Relaxed surfaces of ThNi5Si3 (Pnma)

Miller indices refer to the conventional cell with roughly a = 18.9 Å, b = 3.9 Å, c = 6.7 Å. A slab's termination, or an adsorbate's site, needn't be the most stable one. Unless it was free, the lattice is the bulk crystal's, which may come from another functional.

A (100) slab (20 Ni, 12 Si and 4 Th atoms), relaxed in r2SCAN with the first 18 atoms held:
36
Lattice="3.8747 0 0 0 6.5695 0 0 0 33.459" pbc="T T F"
Si 2.906 6.174 12.194
Ni 0.969 1.015 12.639
Th 0.969 4.085 13.211
Ni 2.906 1.947 14.214
Ni 2.906 5.977 14.492
Si 0.969 0.66 14.883
Si 2.906 3.945 15.559
Ni 0.969 2.692 15.95
Ni 0.969 5.232 16.228
Th 2.906 0.8 17.231
Ni 2.906 4.3 17.803
Si 0.969 2.889 18.247
Si 0.969 5.499 18.64
Ni 2.906 2.61 19.583
Ni 0.969 0.934 19.788
Ni 2.906 5.636 20.074
Ni 0.969 3.96 20.279
Si 2.906 1.071 21.223
Th 2.906 2.429 8.031
Ni 2.906 5.387 8.541
Si 0.969 0.234 8.614
Si 0.969 4.335 9.297
Ni 2.906 0.68 10.067
Ni 0.969 2.295 10.352
Ni 2.906 4.197 10.72
Ni 0.969 5.96 10.845
Si 2.906 2.168 11.803
Si 2.906 3.689 21.579
Ni 0.969 2.295 22.097
Th 0.969 5.75 22.674
Ni 2.906 1.271 23.662
Ni 2.906 3.731 23.869
Si 0.969 2.516 24.352
Ni 0.969 0.442 25.143
Si 2.906 5.81 25.08
Ni 0.969 4.58 25.238

A (001) slab (40 Ni, 24 Si and 8 Th atoms), relaxed in r2SCAN:
72
Lattice="3.8747 0 0 0 18.8418 0 0 0 28.1499" pbc="T T F"
Si 0.969 0.99 8.148
Ni 0.969 3.368 8.211
Ni 0.969 8.926 8.363
Si 2.906 14.257 8.418
Th 0.969 16.544 8.355
Si 2.906 7.714 8.596
Ni 2.906 18.792 8.647
Ni 2.906 12.041 8.673
Ni 2.906 5.486 8.759
Si 0.969 11.032 9.275
Ni 0.969 13.544 9.476
Ni 2.906 9.746 9.586
Si 0.969 4.959 9.895
Th 2.906 2.573 9.982
Ni 0.969 7.182 9.984
Ni 0.969 0.049 10.35
Ni 2.906 15.166 10.496
Si 2.906 17.472 10.465
Ni 2.906 5.651 11.179
Si 2.906 8.11 11.188
Ni 0.969 9.551 11.291
Th 2.906 12.085 11.477
Ni 0.969 16.62 11.612
Si 0.969 14.389 11.68
Ni 2.906 0.377 11.92
Ni 0.969 3.961 11.932
Si 0.969 1.717 12.21
Ni 2.906 14.896 12.97
Si 2.906 17.188 13.003
Th 0.969 6.729 13.113
Si 2.906 4.359 13.196
Ni 2.906 9.272 13.205
Ni 0.969 18.497 13.224
Si 0.969 10.675 13.344
Ni 2.906 2.124 13.612
Ni 0.969 13.104 13.661
Ni 0.969 3.683 14.489
Ni 2.906 11.544 14.538
Si 0.969 1.255 14.806
Ni 0.969 9.076 14.926
Ni 2.906 18.693 14.945
Si 2.906 13.779 14.954
Th 0.969 16.15 15.037
Si 2.906 7.767 15.147
Ni 2.906 5.475 15.18
Si 0.969 11.138 15.94
Ni 2.906 9.798 16.23
Ni 0.969 13.382 16.217
Si 0.969 4.969 16.47
Ni 0.969 7.199 16.537
Th 2.906 2.665 16.673
Ni 0.969 0.13 16.859
Ni 2.906 15.072 16.971
Si 2.906 17.531 16.962
Ni 2.906 5.745 17.654
Si 2.906 8.051 17.685
Ni 0.969 9.47 17.8
Th 2.906 11.994 18.168
Ni 0.969 16.603 18.166
Si 0.969 14.38 18.255
Ni 2.906 0.325 18.564
Ni 0.969 4.123 18.674
Si 0.969 1.611 18.875
Ni 2.906 14.907 19.391
Ni 2.906 2.62 19.477
Ni 2.906 9.371 19.503
Si 2.906 17.135 19.554
Si 2.906 4.836 19.732
Th 0.969 7.123 19.795
Ni 0.969 18.347 19.787
Ni 0.969 12.789 19.939
Si 0.969 10.411 20.002

A (010) slab (60 Ni, 36 Si and 12 Th atoms), relaxed in r2SCAN:
108
Lattice="6.5695 0 0 0 18.8418 0 0 0 25.3067" pbc="T T F"
Si 3.62 1.574 7.744
Si 5.778 5.107 7.722
Si 6.234 10.995 7.744
Si 4.076 14.528 7.722
Si 1.089 1.337 7.798
Th 2.442 6.611 7.752
Ni 0.775 9.027 7.82
Si 2.196 10.758 7.798
Th 0.843 16.032 7.752
Ni 2.51 18.448 7.82
Ni 5.632 0.157 8.007
Ni 1.166 3.728 8.01
Ni 3.778 3.866 8.017
Ni 4.222 9.578 8.007
Ni 2.118 13.148 8.01
Ni 6.076 13.287 8.017
Ni 5.642 7.308 8.152
Ni 4.213 16.729 8.152
Th 5.729 2.733 9.61
Th 4.125 12.154 9.61
Ni 0.477 5.556 9.723
Ni 4.464 5.701 9.746
Ni 2.351 9.303 9.742
Ni 2.808 14.977 9.723
Ni 5.39 15.122 9.746
Ni 0.933 18.724 9.742
Ni 3.933 0.282 9.752
Ni 2.319 2.159 9.788
Si 2.473 4.415 9.79
Si 0.546 7.809 9.792
Si 4.298 8.092 9.798
Ni 5.921 9.703 9.752
Ni 0.966 11.58 9.788
Si 0.812 13.836 9.79
Si 2.739 17.23 9.792
Si 5.556 17.513 9.798
Si 1.04 1.333 11.645
Si 3.751 1.609 11.642
Si 2.245 10.754 11.645
Si 6.103 11.03 11.642
Ni 5.663 0.111 11.667
Ni 1.206 3.764 11.675
Ni 3.746 3.907 11.692
Si 5.771 5.042 11.652
Th 2.472 6.701 11.733
Ni 5.592 7.294 11.745
Ni 0.737 9.089 11.724
Ni 4.191 9.532 11.667
Ni 2.078 13.184 11.675
Ni 6.108 13.328 11.692
Si 4.084 14.463 11.652
Th 0.813 16.121 11.733
Ni 4.262 16.715 11.745
Ni 2.548 18.51 11.724
Ni 4.022 0.332 13.583
Ni 2.307 2.127 13.562
Th 5.757 2.72 13.574
Ni 0.462 5.514 13.614
Ni 4.491 5.657 13.632
Ni 2.379 9.31 13.64
Ni 5.833 9.753 13.583
Ni 0.977 11.548 13.562
Th 4.098 12.141 13.574
Ni 2.823 14.935 13.614
Ni 5.363 15.078 13.632
Ni 0.906 18.731 13.64
Si 2.486 4.379 13.655
Si 0.467 7.812 13.664
Si 4.325 8.088 13.661
Si 0.799 13.8 13.655
Si 2.818 17.233 13.664
Si 5.529 17.509 13.661
Si 1.014 1.329 15.509
Si 3.831 1.611 15.514
Si 5.758 5.006 15.516
Ni 5.603 7.262 15.519
Si 2.271 10.749 15.509
Si 6.023 11.032 15.514
Si 4.097 14.427 15.516
Ni 4.251 16.683 15.519
Ni 5.636 0.118 15.564
Ni 1.18 3.72 15.561
Ni 3.762 3.865 15.584
Ni 0.649 9.139 15.555
Ni 4.218 9.539 15.564
Ni 2.105 13.141 15.561
Ni 6.092 13.285 15.584
Ni 2.636 18.56 15.555
Th 2.444 6.688 15.697
Th 0.84 16.109 15.697
Ni 2.357 2.113 17.155
Ni 0.928 11.534 17.155
Ni 0.493 5.555 17.29
Ni 4.451 5.693 17.296
Ni 2.348 9.264 17.3
Ni 2.791 14.976 17.29
Ni 5.403 15.114 17.296
Ni 0.937 18.684 17.3
Ni 4.059 0.394 17.487
Si 4.374 8.084 17.508
Ni 5.795 9.814 17.487
Si 5.48 17.505 17.508
Th 5.727 2.81 17.555
Si 2.493 4.314 17.585
Si 0.336 7.847 17.563
Th 4.128 12.231 17.555
Si 0.791 13.735 17.585
Si 2.949 17.268 17.563

A (201) slab (40 Ni, 24 Si and 8 Th atoms), relaxed in r2SCAN with the first 28 atoms held:
72
Lattice="3.8747 0 0 0 22.9705 0 0 0 27.1049" pbc="T T F"
Ni 0.969 3.392 11.476
Ni 2.906 17.077 11.594
Si 0.969 11.72 11.65
Si 2.906 8.239 11.861
Th 2.906 13.946 12.379
Si 0.969 5.43 12.533
Si 0.969 1.395 12.628
Ni 2.906 10.622 12.583
Th 0.969 19.122 12.774
Ni 0.969 22.087 12.913
Ni 0.969 16.079 13.199
Ni 2.906 6.467 13.336
Ni 2.906 0.459 13.622
Th 2.906 3.424 13.761
Si 2.906 21.151 13.906
Ni 0.969 11.925 13.952
Si 2.906 17.116 14.002
Th 0.969 8.601 14.156
Si 0.969 14.307 14.674
Ni 0.969 5.47 14.941
Si 2.906 10.826 14.884
Ni 0.969 1.25 15.114
Ni 2.906 19.154 15.059
Ni 2.906 13.051 15.209
Ni 0.969 21.593 15.317
Ni 0.969 17.303 15.44
Si 2.906 6.755 15.613
Ni 2.906 15.478 15.577
Ni 0.969 12.286 8.285
Si 2.906 13.428 8.765
Th 0.969 4.801 8.907
Ni 0.969 8.012 8.876
Si 0.969 10.309 9.173
Si 2.906 6.982 9.477
Ni 2.906 9.226 9.769
Ni 2.906 15.376 9.809
Ni 0.969 1.643 9.916
Si 2.906 2.897 10.137
Ni 2.906 11.641 10.109
Ni 0.969 13.667 10.138
Ni 0.969 17.912 10.113
Ni 0.969 20.329 10.191
Si 2.906 19.138 10.3
Si 0.969 22.494 10.668
Si 0.969 15.846 10.939
Ni 2.906 5.154 11.046
Ni 0.969 7.039 11.081
Ni 2.906 0.842 11.22
Ni 0.969 9.495 11.292
Ni 2.906 21.293 11.464
Si 2.906 0.019 15.81
Si 0.969 3.325 16.131
Ni 2.906 8.907 16.353
Ni 0.969 10.867 16.438
Si 0.969 19.597 16.428
Ni 2.906 4.709 16.606
Ni 0.969 13.302 16.743
Ni 2.906 2.063 16.771
Ni 2.906 20.88 16.8
Ni 0.969 7.008 16.967
Si 0.969 15.538 17.123
Si 2.906 12.203 17.338
Ni 2.906 14.467 17.73
Th 2.906 17.746 17.665
Si 0.969 9.128 17.893
Si 0.969 4.94 18.126
Th 0.969 22.569 18.112
Ni 0.969 2.594 18.334
Ni 2.906 10.243 18.289
Ni 2.906 4.003 18.892
Th 2.906 7.079 18.944
Si 2.906 1.68 19.111

A (101) slab (40 Ni, 24 Si and 8 Th atoms), relaxed in r2SCAN:
72
Lattice="3.8747 0 0 0 19.9542 0 0 0 27.9383" pbc="T T F"
Th 0.969 19.16 8.06
Ni 0.969 15.736 8.222
Si 0.969 13.366 8.344
Si 2.906 16.941 8.685
Ni 0.969 2.308 8.92
Ni 2.906 12.206 8.992
Ni 2.906 14.611 9.082
Si 2.906 1.178 9.199
Th 0.969 9.96 9.405
Ni 0.969 6.691 9.456
Si 0.969 4.53 9.676
Ni 2.906 3.34 9.964
Si 2.906 7.683 10.106
Ni 0.969 17.191 10.12
Ni 2.906 18.93 10.128
Ni 0.969 12.592 10.5
Si 0.969 14.898 10.504
Ni 0.969 0.79 10.803
Ni 2.906 5.577 10.973
Si 2.906 11.448 11.197
Ni 2.906 13.768 11.378
Ni 0.969 3.179 11.507
Si 2.906 1.881 11.744
Ni 0.969 7.459 11.681
Ni 2.906 9.281 11.701
Si 0.969 18.749 11.718
Th 2.906 16.5 12.247
Si 0.969 5.192 12.487
Ni 0.969 11.504 12.639
Ni 2.906 19.685 12.576
Ni 0.969 14.093 13.033
Ni 2.906 3.925 13.095
Si 0.969 9.292 13.099
Si 2.906 12.755 13.413
Th 2.906 7.073 13.852
Ni 2.906 10.391 13.978
Ni 0.969 18.214 13.96
Th 0.969 1.578 14.086
Si 0.969 15.851 14.526
Ni 0.969 4.726 14.843
Si 2.906 19.314 14.839
Ni 2.906 14.512 14.905
Ni 2.906 17.102 15.299
Ni 0.969 8.921 15.362
Si 2.906 3.46 15.451
Th 0.969 12.105 15.691
Si 0.969 6.77 16.194
Si 2.906 9.857 16.22
Ni 0.969 19.325 16.237
Ni 2.906 1.192 16.257
Ni 2.906 5.472 16.431
Ni 0.969 14.837 16.56
Si 0.969 17.157 16.742
Ni 0.969 3.074 16.965
Ni 2.906 7.862 17.135
Si 2.906 13.707 17.434
Ni 2.906 16.014 17.438
Si 0.969 0.968 17.832
Ni 0.969 9.676 17.81
Ni 2.906 11.415 17.818
Ni 0.969 5.311 17.974
Si 2.906 4.121 18.262
Ni 2.906 1.96 18.483
Th 2.906 18.646 18.534
Si 0.969 7.473 18.739
Ni 0.969 13.994 18.857
Ni 0.969 16.4 18.946
Ni 2.906 6.344 19.019
Si 0.969 11.665 19.253
Si 2.906 15.239 19.594
Ni 2.906 12.87 19.717
Th 2.906 9.446 19.879

A (301) slab (60 Ni, 36 Si and 12 Th atoms), relaxed in r2SCAN with the first 54 atoms held:
108
Lattice="3.8747 0 0 0 27.266 0 0 0 31.2734" pbc="T T F"
Ni 0.969 23.691 12.35
Ni 2.906 12.654 12.428
Ni 0.969 4.785 12.618
Si 2.906 15.742 12.587
Ni 2.906 18.22 12.825
Si 2.906 24.867 12.932
Si 0.969 7.028 13.173
Ni 0.969 10.915 13.168
Ni 0.969 2.25 13.337
Ni 2.906 8.473 13.397
Si 2.906 3.695 13.56
Ni 2.906 27.074 13.565
Si 0.969 13.121 13.802
Ni 0.969 19.768 13.909
Ni 2.906 5.938 14.116
Si 0.969 22.246 14.146
Ni 0.969 25.335 14.305
Ni 2.906 14.297 14.384
Si 0.969 0.442 14.714
Si 0.969 9.185 14.693
Th 0.969 16.55 14.766
Ni 2.906 23.573 14.8
Ni 2.906 21.121 14.919
Si 2.906 18.876 15.04
Ni 2.906 1.835 15.119
Ni 0.969 7.007 15.422
Th 2.906 11.398 15.402
Th 0.969 4.073 15.871
Ni 2.906 8.464 15.851
Ni 0.969 13.636 16.154
Si 0.969 23.861 16.233
Ni 0.969 21.616 16.355
Ni 0.969 19.164 16.474
Th 2.906 26.187 16.507
Si 2.906 6.286 16.581
Si 2.906 15.029 16.56
Ni 0.969 1.174 16.889
Ni 2.906 17.402 16.968
Si 2.906 20.491 17.127
Ni 0.969 9.533 17.158
Ni 2.906 22.969 17.364
Si 2.906 2.35 17.472
Si 0.969 11.776 17.713
Ni 0.969 15.663 17.708
Ni 0.969 6.998 17.877
Ni 2.906 13.221 17.936
Ni 2.906 4.556 18.105
Si 2.906 8.443 18.1
Si 0.969 17.87 18.341
Ni 0.969 24.517 18.449
Ni 2.906 10.686 18.655
Si 0.969 26.995 18.686
Ni 0.969 2.817 18.845
Ni 2.906 19.046 18.924
Ni 0.969 19.057 8.336
Si 2.906 20.287 8.544
Ni 2.906 22.421 9.225
Si 0.969 17.259 9.547
Ni 0.969 14.958 9.698
Ni 0.969 20.862 9.78
Si 0.969 23.25 10.076
Ni 2.906 18.77 10.194
Si 0.969 4.58 10.289
Th 0.969 11.8 10.349
Ni 2.906 16.326 10.344
Si 2.906 14.065 10.485
Ni 2.906 24.333 10.759
Th 2.906 6.847 10.87
Ni 0.969 2.333 10.968
Ni 2.906 3.831 11.25
Th 0.969 26.517 11.306
Si 0.969 19.112 11.652
Ni 0.969 8.869 11.794
Ni 0.969 16.87 11.787
Si 2.906 10.194 11.903
Th 2.906 21.495 11.926
Si 2.906 1.577 12.006
Ni 0.969 14.424 12.051
Ni 2.906 1.055 19.227
Si 0.969 13.858 19.246
Th 0.969 21.277 19.319
Si 0.969 5.283 19.377
Ni 2.906 6.602 19.481
Ni 2.906 25.882 19.494
Si 2.906 23.644 19.62
Ni 0.969 11.589 19.942
Th 2.906 16.105 19.981
Ni 2.906 13.054 20.333
Th 0.969 8.626 20.417
Ni 0.969 18.335 20.671
Si 0.969 1.411 20.789
Th 2.906 3.67 20.926
Ni 0.969 26.422 20.937
Si 2.906 19.657 21.118
Ni 0.969 23.986 21.088
Si 2.906 10.868 21.206
Ni 2.906 21.983 21.462
Ni 2.906 0.518 21.583
Ni 0.969 14.156 21.637
Si 2.906 25.479 21.733
Ni 0.969 20.38 22.091
Ni 0.969 11.778 22.303
Ni 2.906 17.738 22.293
Si 0.969 16.48 22.36
Si 2.906 13.065 22.6
Ni 2.906 15.32 22.729
Si 0.969 22.493 22.755
Ni 2.906 23.712 22.995
